Relaxed structures from a DFT study of interstitial H near the interface of nitrided SiO2 on 4H-SiC(11-20)

They can include metastable forms and reference structures, such as a clean host or a free molecule. Learned potentials proposed many of the starting structures, and made any amorphous part.

A periodic cell (C68H5N12O60Si107, charge -1), relaxed in r2SCAN:
252
Lattice="10.6618 0 0 0 10.0772 0 0.2082 1.0451 27.3764" pbc="T T T"
Si 6.688 3.135 0.087
Si 2.63 0.166 0.626
C 2.706 2.115 0.588
Si 7.99 0.397 0.748
Si 0.942 2.865 0.665
Si 9.956 5.385 0.69
Si 6.184 7.815 0.725
C 6.29 9.678 0.724
Si 4.593 5.266 0.792
Si 0.928 7.839 0.792
N 7.871 2.129 0.932
N 0.874 4.634 0.864
N 6.234 4.663 0.851
N 4.611 7.028 0.916
N 10.004 7.133 0.915
N 0.993 9.599 0.864
C 8.926 4.656 2.12
C 3.607 9.638 2.137
Si 0.064 0.234 2.186
Si 5.361 0.301 2.221
C 0.031 2.121 2.159
Si 3.624 2.714 2.227
Si 8.892 2.757 2.192
C 3.584 4.628 2.232
Si 1.824 5.258 2.213
Si 7.152 5.272 2.193
C 1.866 7.141 2.233
C 7.198 7.164 2.164
Si 3.638 7.747 2.216
Si 8.966 7.797 2.192
C 8.954 9.694 2.169
C 5.286 2.088 2.347
Si 2.717 0.222 3.712
Si 8.054 0.242 3.743
C 2.661 2.117 3.749
Si 0.907 2.743 3.74
Si 6.236 2.738 3.721
Si 9.813 5.274 3.726
Si 6.293 7.795 3.74
C 6.285 9.672 3.745
C 8.052 2.141 3.768
C 0.926 4.638 3.759
C 6.277 4.649 3.756
Si 4.492 5.263 3.763
C 4.511 7.167 3.777
C 9.822 7.176 3.761
Si 0.95 7.787 3.762
C 0.931 9.678 3.754
Si 0.052 0.234 5.289
Si 5.393 0.245 5.27
C 5.384 2.136 5.321
C 10.694 2.127 5.297
Si 3.6 2.738 5.275
Si 8.922 2.751 5.295
C 3.599 4.633 5.3
C 8.931 4.642 5.28
Si 1.823 5.265 5.288
Si 7.153 5.269 5.283
C 1.836 7.164 5.299
C 7.169 7.164 5.288
Si 3.616 7.794 5.292
Si 8.94 7.793 5.291
C 3.61 9.682 5.274
C 8.939 9.68 5.292
C 2.71 2.128 6.835
C 8.04 2.131 6.847
Si 0.934 2.749 6.823
Si 6.261 2.754 6.834
C 0.936 4.639 6.833
C 6.269 4.645 6.836
Si 4.492 5.27 6.826
Si 9.823 5.273 6.816
C 4.498 7.168 6.839
C 9.831 7.168 6.832
Si 0.946 7.792 6.825
Si 6.275 7.794 6.816
C 0.943 9.68 6.839
C 6.271 9.681 6.825
Si 2.719 10.313 6.816
Si 8.047 10.315 6.824
C 5.375 2.133 8.378
C 10.709 2.128 8.373
Si 3.6 2.753 8.369
Si 8.932 2.752 8.373
C 3.602 4.643 8.372
C 8.934 4.642 8.367
Si 1.826 5.272 8.361
Si 7.159 5.277 8.36
C 1.836 7.168 8.365
C 7.167 7.17 8.358
Si 3.612 7.795 8.367
Si 8.943 7.793 8.359
C 3.606 9.684 8.37
C 8.941 9.681 8.37
Si 5.384 10.316 8.353
Si 10.716 10.312 8.375
C 2.708 2.131 9.926
C 8.039 2.131 9.924
Si 0.929 2.748 9.908
Si 6.262 2.758 9.899
C 0.935 4.638 9.906
C 6.27 4.648 9.907
Si 4.496 5.277 9.899
Si 9.821 5.27 9.9
C 4.508 7.174 9.914
C 9.837 7.166 9.899
Si 0.954 7.79 9.895
Si 6.285 7.797 9.888
C 0.945 9.679 9.933
C 6.276 9.684 9.892
Si 2.721 10.312 9.912
Si 8.053 10.314 9.904
C 5.38 2.144 11.438
C 3.617 4.654 11.444
Si 1.831 5.264 11.431
Si 7.149 5.282 11.439
C 1.848 7.171 11.424
C 7.176 7.179 11.425
Si 8.964 7.795 11.429
Si 5.397 10.32 11.417
C 10.702 2.125 11.453
Si 8.917 2.742 11.467
Si 3.59 2.761 11.461
C 8.922 4.637 11.453
Si 3.629 7.796 11.452
C 3.609 9.693 11.465
C 8.939 9.687 11.452
Si 10.716 10.305 11.479
Si 0.889 2.718 13.016
Si 6.248 2.768 12.988
C 0.93 4.623 12.983
C 6.265 4.658 13.024
Si 4.48 5.287 13
Si 9.843 5.28 12.959
C 4.553 7.169 13.025
C 9.888 7.167 12.965
Si 0.996 7.785 12.977
Si 6.319 7.795 12.979
C 6.292 9.69 12.961
Si 2.704 10.334 13.01
Si 8.069 10.295 13.016
C 2.664 2.142 13.05
C 8.017 2.122 13.052
C 0.95 9.674 13.087
N 2.014 7.104 14.249
N 10.574 2.003 14.336
N 5.222 2.141 14.271
N 3.492 4.624 14.321
N 7.323 7.137 14.284
Si 1.882 5.368 14.412
Si 8.937 7.814 14.441
N 9.01 9.576 14.359
Si 5.345 10.454 14.375
Si 8.99 2.762 14.543
Si 3.64 2.872 14.475
C 8.997 4.665 14.549
Si 7.24 5.378 14.466
Si 3.589 7.82 14.485
C 3.649 9.685 14.49
Si 10.599 10.327 14.568
H 3.14 10.04 15.396
O 6.346 10.114 15.588
O 0.92 5.151 15.734
H 8.414 2.273 15.816
O 6.46 4.93 15.814
O 9.643 7.106 15.756
Si 9.979 5.495 15.914
O 4.181 7.328 15.921
O 3.138 2.526 16.008
O 0.444 9.902 16.091
O 4.151 4.689 17.136
Si 5.736 5.053 17.232
Si 6.403 10.025 17.168
Si 3.33 3.328 17.421
O 9.542 5.04 17.406
Si 4.643 7.601 17.441
O 5.155 9.12 17.645
O 7.796 9.368 17.584
Si 0.541 9.984 17.721
O 6.407 1.422 17.777
O 5.843 6.566 17.774
O 0.4 1.455 18.133
O 1.9 3.59 18.099
O 6.402 4.004 18.257
O 1.968 9.448 18.267
O 4.215 2.508 18.516
O 3.433 7.346 18.481
O 10.092 9.16 18.584
Si 5.823 2.57 18.721
Si 0.948 2.668 19.032
Si 9.873 5.022 18.985
Si 8.535 9.3 19.012
O 0.43 6.05 19.309
Si 2.748 8.524 19.351
O 10.321 3.542 19.458
O 7.887 8.032 19.77
O 8.607 5.495 19.884
O 8.267 10.6 19.953
O 3.941 9.332 20.077
O 6.3 2.336 20.229
O 1.813 2.163 20.294
O 1.772 7.925 20.497
Si 0.652 6.795 20.737
Si 8.416 6.867 20.745
Si 7.209 1.221 20.976
O 9.883 7.4 21.218
Si 4.562 9.795 21.494
O 6.149 10.162 21.467
Si 2.345 1.84 21.775
O 3.752 1.061 21.851
O 1.04 5.723 21.891
O 7.416 6.631 21.975
O 8.062 1.998 22.113
O 1.179 0.958 22.479
O 4.3 8.597 22.543
O 9.665 4.176 22.649
O 2.625 3.172 22.651
O 7 4.239 22.961
Si 8.331 3.305 23.051
Si 0.183 5.195 23.171
Si 6.84 5.827 23.275
O 5.303 6.322 23.557
Si 4.936 7.897 23.856
O 10.224 6.444 23.959
O 6.389 8.549 24.053
Si 1.007 10.836 24.08
Si 2.29 3.398 24.226
O 1.184 4.56 24.253
O 10.116 10.709 24.423
O 1.903 9.587 24.534
O 8.616 2.79 24.56
O 7.74 6.078 24.593
O 1.604 2.064 24.826
O 7.533 10.553 24.985
O 3.564 3.743 25.123
Si 9.135 6.732 25.103
O 3.997 8.228 25.139
O 8.893 8.325 25.057
Si 8.886 1.329 25.198
Si 7.417 8.965 25.207
Si 2.84 9.175 25.791
H 7.628 4.538 26.262
O 9.576 6.173 26.555
O 6.89 8.412 26.618
O 3.379 10.494 26.621
Si 4.036 3.964 26.665
O 9.141 1.286 26.78
O 5.569 3.426 26.808
H 0.39 3.609 26.811
O 1.874 8.365 26.803
O 4.114 5.598 26.86
H 5.956 11.094 27.221

A periodic cell (C68H5N12O60Si107, charge -1), relaxed in r2SCAN:
252
Lattice="10.6618 0 0 0 10.0772 0 0.2082 1.0451 27.3764" pbc="T T T"
Si 7.982 0.471 0.467
Si 2.638 0.168 0.596
C 2.728 2.134 0.562
Si 0.951 2.881 0.637
Si 9.953 5.388 0.685
Si 6.203 7.816 0.707
C 6.274 9.666 0.7
Si 6.293 2.869 0.768
Si 4.589 5.293 0.776
Si 0.932 7.846 0.768
N 7.888 2.208 0.9
N 0.88 4.645 0.855
N 6.212 4.621 0.898
N 4.623 7.037 0.904
N 10.012 7.134 0.901
N 1.027 9.6 0.869
Si 0.044 0.237 2.147
C 0.047 2.131 2.133
C 8.941 4.674 2.131
C 3.624 9.665 2.128
C 8.933 9.725 2.114
Si 5.391 0.258 2.187
C 5.363 2.148 2.234
Si 3.596 2.743 2.194
Si 8.918 2.779 2.176
C 3.586 4.642 2.22
Si 1.823 5.276 2.2
Si 7.172 5.293 2.194
C 1.877 7.155 2.22
C 7.207 7.173 2.154
Si 3.648 7.76 2.199
Si 8.973 7.838 2.159
Si 2.716 0.221 3.698
Si 8.077 0.248 3.687
C 2.701 2.121 3.724
Si 0.923 2.753 3.712
C 0.937 4.648 3.748
Si 9.823 5.296 3.717
C 9.83 7.195 3.742
Si 0.955 7.803 3.745
Si 6.303 7.806 3.721
C 0.935 9.693 3.733
C 6.289 9.695 3.728
C 8.067 2.154 3.752
Si 6.279 2.768 3.751
C 6.288 4.663 3.758
Si 4.499 5.278 3.754
C 4.52 7.179 3.763
Si 0.059 0.241 5.268
Si 5.398 0.242 5.259
C 0.054 2.137 5.273
C 5.385 2.138 5.285
Si 3.604 2.753 5.265
Si 8.941 2.764 5.279
C 3.607 4.644 5.288
C 8.942 4.656 5.272
Si 1.829 5.277 5.276
Si 7.168 5.288 5.281
C 1.843 7.175 5.285
C 7.177 7.182 5.274
Si 3.622 7.801 5.28
Si 8.952 7.81 5.272
C 3.615 9.69 5.261
C 8.944 9.696 5.267
C 2.719 2.136 6.818
C 8.051 2.142 6.827
Si 0.942 2.76 6.807
Si 6.273 2.764 6.814
C 0.944 4.649 6.822
C 6.277 4.654 6.825
Si 4.499 5.28 6.817
Si 9.832 5.285 6.808
C 4.506 7.177 6.826
C 9.838 7.179 6.818
Si 0.952 7.801 6.812
Si 6.283 7.803 6.803
C 0.948 9.69 6.823
C 6.279 9.691 6.81
Si 2.724 10.319 6.803
Si 8.058 10.323 6.802
C 7.173 7.178 8.345
Si 8.95 7.801 8.346
Si 5.391 10.323 8.34
C 5.383 2.14 8.353
C 10.716 2.136 8.356
Si 3.607 2.761 8.356
Si 8.939 2.761 8.359
C 3.609 4.651 8.36
C 8.942 4.65 8.356
Si 1.832 5.281 8.351
Si 7.167 5.285 8.352
C 1.842 7.176 8.351
Si 3.617 7.802 8.356
C 3.612 9.692 8.355
C 8.946 9.69 8.353
Si 10.723 10.319 8.361
C 2.715 2.137 9.91
C 8.046 2.138 9.908
Si 0.935 2.755 9.896
Si 6.269 2.765 9.884
C 0.941 4.645 9.894
C 6.276 4.654 9.895
Si 4.501 5.283 9.889
Si 9.826 5.277 9.892
C 4.513 7.18 9.9
C 9.842 7.173 9.885
Si 0.959 7.797 9.884
Si 6.29 7.803 9.877
C 0.95 9.687 9.919
C 6.281 9.691 9.877
Si 2.726 10.318 9.9
Si 8.06 10.321 9.89
C 5.385 2.15 11.42
C 10.707 2.131 11.438
Si 3.595 2.766 11.449
C 8.927 4.642 11.443
C 3.622 4.659 11.432
Si 1.835 5.269 11.422
Si 7.154 5.287 11.431
C 1.852 7.176 11.411
C 7.181 7.184 11.412
Si 3.634 7.801 11.441
Si 8.969 7.801 11.418
C 8.944 9.693 11.437
Si 5.402 10.325 11.406
Si 8.923 2.748 11.456
C 3.614 9.698 11.452
Si 10.722 10.31 11.469
C 6.297 9.694 12.948
C 2.669 2.145 13.036
C 8.022 2.127 13.038
Si 0.893 2.722 13.005
Si 6.253 2.771 12.976
C 0.933 4.626 12.973
C 6.269 4.662 13.013
Si 4.484 5.29 12.991
Si 9.846 5.284 12.953
C 4.557 7.173 13.011
C 9.892 7.171 12.954
Si 0.999 7.789 12.967
Si 6.323 7.798 12.969
Si 2.71 10.337 13
Si 8.074 10.299 13.004
C 0.955 9.678 13.076
N 2.016 7.106 14.236
N 10.578 2.005 14.323
N 5.227 2.143 14.256
N 3.495 4.626 14.309
N 7.326 7.139 14.272
N 9.013 9.579 14.345
Si 1.884 5.371 14.406
Si 8.94 7.817 14.432
Si 5.353 10.455 14.368
Si 8.994 2.766 14.533
Si 3.644 2.873 14.466
C 9 4.669 14.544
Si 7.242 5.38 14.461
Si 3.593 7.821 14.473
C 3.655 9.687 14.479
Si 10.602 10.329 14.562
H 3.145 10.041 15.385
O 6.355 10.11 15.578
O 0.921 5.154 15.726
O 9.647 7.11 15.744
H 8.415 2.271 15.802
O 6.459 4.93 15.804
Si 9.98 5.498 15.916
O 4.185 7.313 15.9
O 3.14 2.52 15.994
O 0.441 9.898 16.081
O 4.151 4.674 17.127
Si 5.735 5.042 17.227
Si 6.399 10.008 17.161
Si 3.333 3.31 17.417
O 9.54 5.053 17.408
Si 4.634 7.59 17.426
O 5.134 9.114 17.613
O 7.772 9.32 17.59
Si 0.529 9.97 17.718
O 6.418 1.407 17.765
O 5.835 6.558 17.765
O 0.388 1.442 18.126
O 1.903 3.564 18.094
O 6.406 3.989 18.244
O 1.956 9.433 18.26
O 4.224 2.487 18.5
O 3.417 7.331 18.453
O 10.076 9.14 18.568
Si 5.833 2.553 18.715
Si 0.944 2.65 19.031
Si 9.872 5.019 18.993
Si 8.522 9.271 19.018
O 0.433 6.042 19.312
Si 2.745 8.507 19.339
O 10.319 3.533 19.442
O 7.885 8.01 19.797
O 8.613 5.488 19.904
O 8.255 10.58 19.94
O 3.952 9.303 20.052
O 6.304 2.318 20.221
O 1.803 2.132 20.29
O 1.781 7.911 20.492
Si 0.659 6.784 20.743
Si 8.427 6.854 20.782
Si 7.207 1.199 20.977
O 9.898 7.398 21.227
Si 4.556 9.758 21.481
O 6.137 10.144 21.456
Si 2.322 1.805 21.78
O 3.713 0.997 21.852
O 1.048 5.71 21.891
O 7.459 6.621 22.04
O 8.061 1.956 22.115
O 1.135 0.975 22.499
O 4.32 8.542 22.513
O 2.655 3.145 22.63
O 9.705 4.099 22.587
O 7.027 4.208 22.911
Si 8.357 3.264 23.044
Si 0.186 5.13 23.148
Si 6.839 5.772 23.3
O 5.296 6.276 23.555
Si 4.937 7.858 23.844
O 10.163 6.325 23.96
O 6.393 8.485 24.071
Si 0.926 10.867 24.108
Si 2.32 3.377 24.202
O 1.217 4.54 24.23
O 10.047 10.824 24.438
O 1.828 9.598 24.545
O 8.635 2.844 24.568
O 7.684 5.952 24.677
O 1.652 2.057 24.834
O 8.902 8.219 25.039
O 7.59 10.477 24.951
O 3.606 3.751 25.088
Si 9.097 6.625 25.119
O 3.968 8.232 25.099
Si 7.457 8.916 25.19
Si 8.807 1.412 25.362
Si 2.814 9.182 25.753
H 7.58 2.037 26.419
Si 4.044 4.004 26.621
O 9.548 6.101 26.583
O 6.928 8.384 26.625
O 3.381 10.49 26.602
O 9.472 1.11 26.848
O 5.594 3.505 26.831
H 0.419 3.618 26.777
O 4.103 5.635 26.844
O 1.892 8.358 26.8
H 5.88 11.008 27.208

A periodic cell (C68H5N12O60Si107, charge +1), relaxed in r2SCAN:
252
Lattice="10.6618 0 0 0 10.0772 0 0.2082 1.0451 27.3764" pbc="T T T"
C 2.7 2.133 0.532
Si 2.624 0.148 0.595
Si 8.009 0.411 0.719
Si 9.914 5.393 0.684
Si 6.19 7.822 0.709
C 6.298 9.698 0.691
Si 1.053 2.925 0.836
Si 6.254 2.867 0.775
N 0.865 4.631 0.841
Si 4.58 5.302 0.771
Si 0.924 7.838 0.76
N 0.99 9.604 0.841
N 7.842 2.167 0.902
N 6.199 4.616 0.893
N 4.612 7.049 0.906
N 9.998 7.132 0.894
C 0.017 2.122 2.112
C 8.921 4.675 2.125
C 3.608 9.67 2.123
Si 0.065 0.219 2.173
Si 5.37 0.267 2.196
C 5.338 2.152 2.235
Si 3.59 2.764 2.226
Si 8.876 2.793 2.181
C 3.574 4.653 2.216
Si 1.823 5.299 2.222
Si 7.146 5.296 2.2
C 1.862 7.166 2.215
C 7.193 7.18 2.152
Si 3.639 7.762 2.21
Si 8.966 7.804 2.183
C 8.951 9.708 2.151
Si 2.712 0.224 3.716
Si 8.057 0.253 3.738
C 2.684 2.127 3.725
C 8.053 2.158 3.747
C 0.923 4.656 3.742
Si 9.806 5.296 3.735
C 9.819 7.194 3.747
Si 6.288 7.808 3.738
C 0.929 9.696 3.737
C 6.275 9.7 3.724
Si 0.917 2.768 3.753
Si 6.258 2.777 3.768
C 6.274 4.669 3.757
Si 4.487 5.288 3.771
C 4.505 7.186 3.765
Si 0.945 7.802 3.761
Si 0.048 0.244 5.289
Si 5.384 0.247 5.277
C 5.371 2.143 5.286
C 10.697 2.14 5.272
Si 3.593 2.762 5.288
Si 8.923 2.772 5.296
C 3.593 4.651 5.289
C 8.928 4.66 5.273
Si 1.817 5.285 5.296
Si 7.152 5.293 5.297
C 1.83 7.181 5.286
C 7.163 7.187 5.275
Si 3.61 7.806 5.297
Si 8.937 7.809 5.292
C 3.603 9.696 5.263
C 8.934 9.698 5.275
C 2.706 2.142 6.82
C 8.038 2.146 6.827
Si 0.931 2.767 6.827
Si 6.26 2.771 6.831
C 0.93 4.654 6.822
C 6.264 4.659 6.826
Si 4.486 5.287 6.835
Si 9.818 5.29 6.825
C 4.493 7.183 6.828
C 9.825 7.183 6.82
Si 0.939 7.805 6.829
Si 6.269 7.808 6.821
C 0.936 9.695 6.825
C 6.266 9.696 6.811
Si 2.712 10.325 6.821
Si 8.044 10.328 6.825
C 7.16 7.184 8.347
C 5.371 2.146 8.355
C 10.704 2.141 8.357
Si 3.595 2.768 8.373
Si 8.927 2.767 8.374
C 3.596 4.656 8.362
C 8.929 4.655 8.358
Si 1.82 5.287 8.367
Si 7.154 5.291 8.367
C 1.829 7.181 8.354
Si 3.604 7.807 8.371
Si 8.936 7.806 8.363
C 3.6 9.697 8.358
C 8.934 9.695 8.358
Si 5.378 10.329 8.356
Si 10.71 10.325 8.377
C 2.703 2.143 9.913
C 8.034 2.144 9.91
Si 0.924 2.762 9.909
Si 6.257 2.771 9.897
C 0.929 4.651 9.897
C 6.264 4.66 9.898
Si 4.489 5.29 9.903
Si 9.814 5.283 9.906
C 4.5 7.186 9.904
C 9.83 7.178 9.889
Si 0.946 7.802 9.897
Si 6.277 7.809 9.891
C 0.938 9.692 9.921
C 6.269 9.697 9.88
Si 2.714 10.324 9.915
Si 8.047 10.326 9.905
C 10.696 2.136 11.441
C 5.373 2.155 11.424
C 8.915 4.648 11.447
C 3.61 4.664 11.436
Si 1.824 5.275 11.434
Si 7.142 5.294 11.442
C 1.841 7.182 11.415
C 7.169 7.19 11.416
Si 8.956 7.807 11.43
C 8.932 9.699 11.442
Si 5.39 10.331 11.418
Si 3.584 2.772 11.462
Si 8.912 2.754 11.468
Si 3.622 7.807 11.454
C 3.603 9.703 11.456
Si 10.709 10.316 11.48
C 8.012 2.133 13.042
C 2.659 2.152 13.04
Si 0.883 2.728 13.015
Si 6.243 2.778 12.984
C 0.923 4.632 12.977
C 6.258 4.668 13.017
Si 4.473 5.297 13.002
Si 9.836 5.29 12.963
C 4.544 7.18 13.016
C 9.879 7.178 12.958
Si 0.987 7.795 12.976
Si 6.31 7.805 12.979
C 6.285 9.7 12.954
Si 2.698 10.344 13.01
Si 8.062 10.306 13.015
C 0.943 9.684 13.077
N 2.006 7.112 14.239
N 10.567 2.01 14.326
N 5.217 2.149 14.258
N 3.484 4.632 14.314
N 7.315 7.145 14.276
N 9.002 9.586 14.349
Si 1.874 5.377 14.415
Si 8.928 7.824 14.441
Si 5.34 10.462 14.377
Si 8.983 2.772 14.542
Si 3.636 2.88 14.474
C 8.99 4.675 14.548
Si 7.232 5.385 14.469
Si 3.58 7.828 14.484
C 3.642 9.694 14.485
Si 10.592 10.334 14.566
H 3.132 10.049 15.391
O 6.343 10.119 15.585
O 0.91 5.159 15.731
O 9.636 7.116 15.75
H 8.402 2.275 15.808
O 6.449 4.93 15.807
Si 9.971 5.505 15.92
O 4.173 7.321 15.908
O 3.137 2.524 16
O 0.438 9.891 16.077
O 4.146 4.683 17.132
Si 5.73 5.05 17.231
Si 6.388 10.013 17.168
Si 3.328 3.321 17.418
O 9.532 5.058 17.413
Si 4.631 7.595 17.432
O 5.126 9.121 17.627
O 7.764 9.324 17.592
Si 0.524 9.965 17.711
O 6.412 1.408 17.784
O 5.835 6.566 17.768
O 0.374 1.439 18.112
O 1.891 3.574 18.085
O 6.402 3.999 18.251
O 1.949 9.435 18.267
O 4.215 2.502 18.512
O 3.42 7.332 18.469
O 10.076 9.136 18.57
Si 5.824 2.565 18.716
Si 0.93 2.652 19.003
Si 9.865 5.013 18.992
Si 8.523 9.273 19.009
O 0.431 6.028 19.328
Si 2.737 8.507 19.34
O 10.31 3.526 19.448
O 7.892 8.017 19.807
O 8.611 5.48 19.917
O 8.261 10.581 19.944
O 3.931 9.32 20.067
O 6.302 2.33 20.228
O 1.798 2.132 20.265
O 1.782 7.906 20.506
Si 0.663 6.778 20.746
Si 8.433 6.855 20.773
Si 7.201 1.2 20.956
O 9.902 7.379 21.251
Si 4.553 9.78 21.475
O 6.137 10.148 21.463
Si 2.336 1.821 21.734
O 3.731 1.035 21.861
O 1.055 5.706 21.914
O 7.466 6.622 22.043
O 8.054 1.95 22.123
O 1.16 0.971 22.475
O 4.302 8.583 22.539
O 2.617 3.166 22.611
O 9.682 4.114 22.64
O 7.001 4.209 22.948
Si 8.327 3.27 23.024
Si 0.18 5.151 23.156
Si 6.838 5.788 23.29
O 5.305 6.301 23.566
Si 4.944 7.881 23.834
O 10.185 6.359 23.982
O 6.398 8.533 24.059
Si 1.02 10.831 24.065
Si 2.305 3.379 24.174
O 1.176 4.522 24.274
O 1.915 9.581 24.519
O 10.138 10.696 24.456
O 8.602 2.783 24.56
O 7.687 5.975 24.675
O 1.639 2.054 24.829
O 3.59 3.747 25.073
Si 9.093 6.652 25.109
O 4.017 8.216 25.14
O 8.889 8.251 25.074
O 7.562 10.517 25.055
Si 8.896 1.328 25.187
Si 7.429 8.924 25.205
Si 2.854 9.161 25.76
H 0.335 3.93 26.398
Si 4.043 4.016 26.589
O 9.552 6.09 26.573
O 6.899 8.385 26.629
O 3.387 10.486 26.613
O 9.191 1.374 26.779
H 10.713 3.322 26.778
O 5.58 3.483 26.825
O 4.094 5.635 26.841
O 1.885 8.361 26.79
H 5.966 11.086 27.176
